Relaxed structures: P63/mmc CrSb(10-11) on Im-3m W(100)

3 cells of CrSb(10-11) on 8 of W(100), with [01-1-1] along [01-1]; the film is strained by +1.2% and −3.9% in the plane and +1.5% along its normal. The learned potential PET-MAD placed the film on the substrate, for up to three pairs of terminations. DFT then relaxed up to 6 Å on each side of the interface, with the rest of the substrate held and the rest of the film rigid, and the same atoms of each slab alone.

The interface (24 Cr, 24 Sb and 64 W atoms), relaxed in r2SCAN+rVV10:
112
Lattice="6.3177 6.3177 0 -6.3177 6.3177 0 0 0 36" pbc="T T F"
W -1.573 1.579 6.534
W -4.732 4.738 6.534
W -1.573 4.738 6.534
W 1.586 4.738 6.534
W -4.732 7.897 6.534
W -1.573 7.897 6.534
W 1.586 7.897 6.534
W -1.573 11.055 6.534
W -3.156 3.159 7.929
W 0.002 3.159 7.929
W -6.315 6.318 7.929
W -3.156 6.318 7.929
W 0.002 6.318 7.929
W 3.161 6.318 7.929
W -3.156 9.477 7.929
W 0.002 9.477 7.929
W -1.579 1.579 9.579
W 1.58 1.579 9.579
W -4.738 4.738 9.579
W -1.579 4.738 9.579
W 1.58 4.738 9.579
W 4.739 4.738 9.579
W -1.579 7.897 9.579
W 1.58 7.897 9.579
W 0 0 11.123
W -3.159 3.159 11.123
W 0 3.159 11.123
W 3.159 3.159 11.123
W -3.159 6.318 11.123
W 0 6.318 11.123
W 3.159 6.318 11.123
W 0 9.476 11.123
W -1.58 1.579 12.717
W 1.578 1.578 12.723
W -4.733 4.738 12.72
W -1.584 4.738 12.734
W 1.571 4.738 12.718
W 4.736 4.738 12.716
W -1.58 7.897 12.717
W 1.578 7.899 12.723
W -3.149 3.158 14.309
W -0.007 3.154 14.288
W 3.148 3.156 14.273
W -6.309 6.316 14.266
W -3.149 6.318 14.309
W -0.007 6.323 14.288
W 3.148 6.321 14.273
W 0.009 9.478 14.265
W 4.717 4.738 15.825
W -4.676 4.738 15.89
W -1.582 4.738 15.936
W 1.547 4.738 15.868
W -4.723 7.898 15.881
W -1.586 7.906 15.866
W 1.595 7.897 15.881
W 4.732 7.888 15.867
W 0.033 9.574 17.337
W 0.034 12.537 17.337
W 0.04 3.086 17.406
W 3.124 3.263 17.427
W 3.123 6.213 17.427
W 0.041 6.391 17.405
W -3.175 6.389 17.529
W 3.143 9.406 17.531
Cr 4.83 7.625 18.685
Cr -1.487 8.167 18.683
Cr -1.531 4.741 18.793
Sb -1.568 11.056 19.355
Sb 1.229 4.74 19.452
Sb -5.353 6.984 19.84
Sb 0.966 8.813 19.84
Cr -3.818 4.74 20.066
Cr 2.836 6.87 20.211
Cr -3.482 8.927 20.212
Sb -2.035 2.839 20.67
Sb -2.036 6.642 20.673
Cr 0.318 11.057 21.558
Cr 0.464 2.711 21.66
Cr 0.464 6.769 21.66
Sb -3.636 4.739 23.026
Sb 2.805 6.849 23.018
Sb -3.513 8.947 23.018
Cr 4.516 4.739 23.212
Cr -1.802 2.664 23.306
Cr -1.802 6.815 23.307
Sb -0.061 0.534 23.427
Sb -0.061 8.945 23.427
Sb -0.041 4.74 23.465
Cr 2.302 4.739 24.753
Cr -4.016 6.845 24.753
Cr 2.302 8.951 24.753
Sb -1.646 2.633 26.028
Sb 4.672 4.739 26.028
Sb -1.646 6.845 26.028
Cr 0.092 0.528 26.283
Cr 0.092 4.739 26.283
Cr 0.092 8.951 26.283
Sb 1.829 2.634 26.538
Sb -4.489 4.739 26.538
Sb 1.829 6.845 26.538
Cr -2.119 4.739 27.812
Cr 4.199 6.845 27.812
Cr -2.119 8.951 27.812
Sb 0.251 0.528 29.087
Sb 0.251 4.739 29.087
Sb 0.251 8.951 29.087
Cr 1.988 2.634 29.342
Cr -4.329 4.739 29.342
Cr 1.988 6.845 29.342
Sb -2.592 2.633 29.597
Sb 3.726 4.739 29.597
Sb -2.592 6.845 29.597

The strained slab of P63/mmc CrSb(10-11) alone (24 Cr and 24 Sb atoms), relaxed in r2SCAN+rVV10:
48
Lattice="6.3177 6.3177 0 -6.3177 6.3177 0 0 0 24" pbc="T T F"
Cr -1.499 4.745 6.644
Cr 4.818 6.851 6.644
Cr -1.499 8.956 6.644
Sb 0.884 4.745 7.832
Sb -5.434 6.851 7.832
Sb 0.884 8.956 7.832
Cr 2.594 2.639 8.163
Cr -3.724 4.745 8.163
Cr 2.594 6.851 8.163
Sb -2.012 2.639 8.273
Sb 4.305 4.745 8.273
Sb -2.012 6.851 8.273
Cr 0.359 2.639 9.584
Cr 0.359 6.851 9.584
Cr 0.359 11.062 9.584
Sb -3.621 4.745 10.96
Sb 2.696 6.851 10.96
Sb -3.621 8.956 10.96
Cr -1.875 2.639 11.089
Cr 4.443 4.745 11.089
Cr -1.875 6.851 11.089
Sb -0.132 0.533 11.353
Sb -0.132 4.745 11.353
Sb -0.132 8.956 11.353
Cr 2.248 4.745 12.637
Cr -4.07 6.851 12.637
Cr 2.248 8.957 12.637
Sb -1.7 2.639 13.912
Sb 4.618 4.745 13.912
Sb -1.7 6.851 13.912
Cr 0.037 0.533 14.167
Cr 0.037 4.745 14.167
Cr 0.037 8.956 14.167
Sb 1.775 2.639 14.422
Sb -4.543 4.745 14.422
Sb 1.775 6.851 14.422
Cr -2.173 4.745 15.696
Cr 4.145 6.851 15.696
Cr -2.173 8.956 15.696
Sb 0.197 0.533 16.971
Sb 0.197 4.745 16.971
Sb 0.197 8.956 16.971
Cr 1.934 2.639 17.226
Cr -4.383 4.745 17.226
Cr 1.934 6.851 17.226
Sb 3.672 4.745 17.481
Sb -2.646 6.851 17.481
Sb 3.672 8.957 17.481

The interface (24 Cr, 24 Sb and 64 W atoms), relaxed in r2SCAN+rVV10:
112
Lattice="6.3177 6.3177 0 -6.3177 6.3177 0 0 0 38.4" pbc="T T F"
W -1.573 1.579 7.306
W -4.732 4.738 7.306
W -1.573 4.738 7.306
W 1.586 4.738 7.306
W -4.732 7.897 7.306
W -1.573 7.897 7.306
W 1.586 7.897 7.306
W -1.573 11.055 7.306
W -3.156 3.159 8.701
W 0.002 3.159 8.701
W -6.315 6.318 8.701
W -3.156 6.318 8.701
W 0.002 6.318 8.701
W 3.161 6.318 8.701
W -3.156 9.477 8.701
W 0.002 9.477 8.701
W -1.579 1.579 10.352
W 1.58 1.579 10.352
W -4.738 4.738 10.352
W -1.579 4.738 10.352
W 1.58 4.738 10.352
W 4.739 4.738 10.352
W -1.579 7.897 10.352
W 1.58 7.897 10.352
W 0 0 11.896
W -3.159 3.159 11.896
W 0 3.159 11.896
W 3.159 3.159 11.896
W -3.159 6.318 11.896
W 0 6.318 11.896
W 3.159 6.318 11.896
W 0 9.476 11.896
W -1.579 1.586 13.492
W -4.735 4.739 13.509
W -1.582 4.739 13.518
W 1.574 4.738 13.501
W -4.739 7.894 13.499
W -1.579 7.89 13.493
W 1.578 7.9 13.499
W -1.577 11.056 13.473
W 0.004 0.007 15.044
W 3.151 6.329 15.037
W -3.166 9.464 15.036
W 0.004 9.47 15.042
W -3.162 3.17 15.073
W 0.002 3.161 15.058
W -3.161 6.307 15.076
W 0.001 6.315 15.06
W -1.581 1.595 16.635
W 4.733 4.738 16.556
W -1.578 7.882 16.64
W 1.58 1.582 16.675
W -1.562 4.739 16.727
W 1.56 4.738 16.679
W 1.581 7.893 16.675
W 1.574 11.055 16.715
W 3.261 6.228 18.147
W 6.168 6.326 18.125
W -0.131 9.475 18.117
W -3.061 9.56 18.143
W 0.043 3.092 18.183
W 0.048 6.381 18.19
W 3.184 9.442 18.247
W -3.14 6.349 18.252
Sb 1.474 4.725 19.993
Sb -1.43 11.037 20.182
Sb -4.993 6.863 20.32
Sb 1.325 8.879 20.307
Cr -3.302 4.717 20.528
Sb -1.496 2.698 20.567
Sb -1.502 6.733 20.576
Cr 3.17 6.929 20.587
Cr -3.155 8.823 20.575
Cr 0.879 2.686 21.92
Cr 0.879 6.749 21.922
Cr 0.827 11.03 21.963
Sb -3.14 4.714 23.284
Sb 3.183 6.818 23.309
Sb -3.133 8.931 23.304
Cr -1.392 2.62 23.405
Cr -1.394 6.81 23.405
Cr -1.397 11.033 23.384
Sb 0.329 0.518 23.702
Sb 0.346 4.716 23.697
Sb 0.33 8.912 23.702
Cr 2.727 4.715 24.993
Cr -3.596 6.82 24.978
Cr 2.722 8.929 24.98
Sb -1.202 2.609 26.227
Sb -1.202 6.821 26.227
Sb -1.202 11.033 26.227
Cr 0.535 4.715 26.482
Cr -5.782 6.821 26.482
Cr 0.535 8.927 26.482
Sb 2.273 2.609 26.736
Sb -4.045 4.715 26.736
Sb 2.273 6.821 26.736
Cr -1.675 4.715 28.011
Cr 4.643 6.821 28.011
Cr -1.675 8.927 28.011
Sb 0.695 4.715 29.286
Sb -5.623 6.821 29.286
Sb 0.695 8.927 29.286
Cr 2.432 2.609 29.541
Cr -3.885 4.715 29.541
Cr 2.432 6.821 29.541
Sb -2.148 2.609 29.796
Sb 4.17 4.715 29.796
Sb -2.148 6.821 29.796
Cr 0.222 2.609 31.07
Cr 0.222 6.821 31.07
Cr 0.222 11.033 31.07

The strained slab of P63/mmc CrSb(10-11) alone (24 Cr and 24 Sb atoms), relaxed in r2SCAN+rVV10:
48
Lattice="6.3177 6.3177 0 -6.3177 6.3177 0 0 0 24" pbc="T T F"
Sb 1.173 4.715 6.664
Sb -5.145 6.821 6.664
Sb 1.173 8.927 6.664
Cr -3.277 4.715 6.868
Cr 3.04 6.821 6.868
Cr -3.277 8.927 6.868
Sb -1.541 2.609 7.046
Sb -1.541 6.821 7.046
Sb -1.54 11.033 7.046
Cr 0.83 2.609 8.366
Cr 0.83 6.821 8.366
Cr 0.83 11.033 8.366
Sb -3.107 4.715 9.643
Sb 3.21 6.821 9.643
Sb -3.108 8.927 9.643
Cr -1.378 2.609 9.86
Cr -1.378 6.821 9.86
Cr -1.378 11.033 9.86
Sb 0.356 0.503 10.095
Sb 0.356 4.715 10.095
Sb 0.356 8.927 10.095
Cr 2.744 4.715 11.382
Cr -3.574 6.821 11.382
Cr 2.744 8.927 11.382
Sb -1.185 2.609 12.637
Sb -1.185 6.821 12.637
Sb -1.185 11.033 12.637
Cr 0.553 4.715 12.892
Cr -5.765 6.821 12.892
Cr 0.553 8.927 12.892
Sb 2.29 2.609 13.147
Sb -4.027 4.715 13.147
Sb 2.29 6.821 13.147
Cr -1.657 4.715 14.422
Cr 4.66 6.821 14.422
Cr -1.657 8.927 14.422
Sb 0.712 4.715 15.696
Sb -5.605 6.821 15.696
Sb 0.712 8.927 15.696
Cr 2.45 2.609 15.951
Cr -3.868 4.715 15.951
Cr 2.45 6.821 15.951
Sb -2.13 2.609 16.206
Sb 4.187 4.715 16.206
Sb -2.13 6.821 16.206
Cr 0.24 2.609 17.481
Cr 0.24 6.821 17.481
Cr 0.24 11.033 17.481
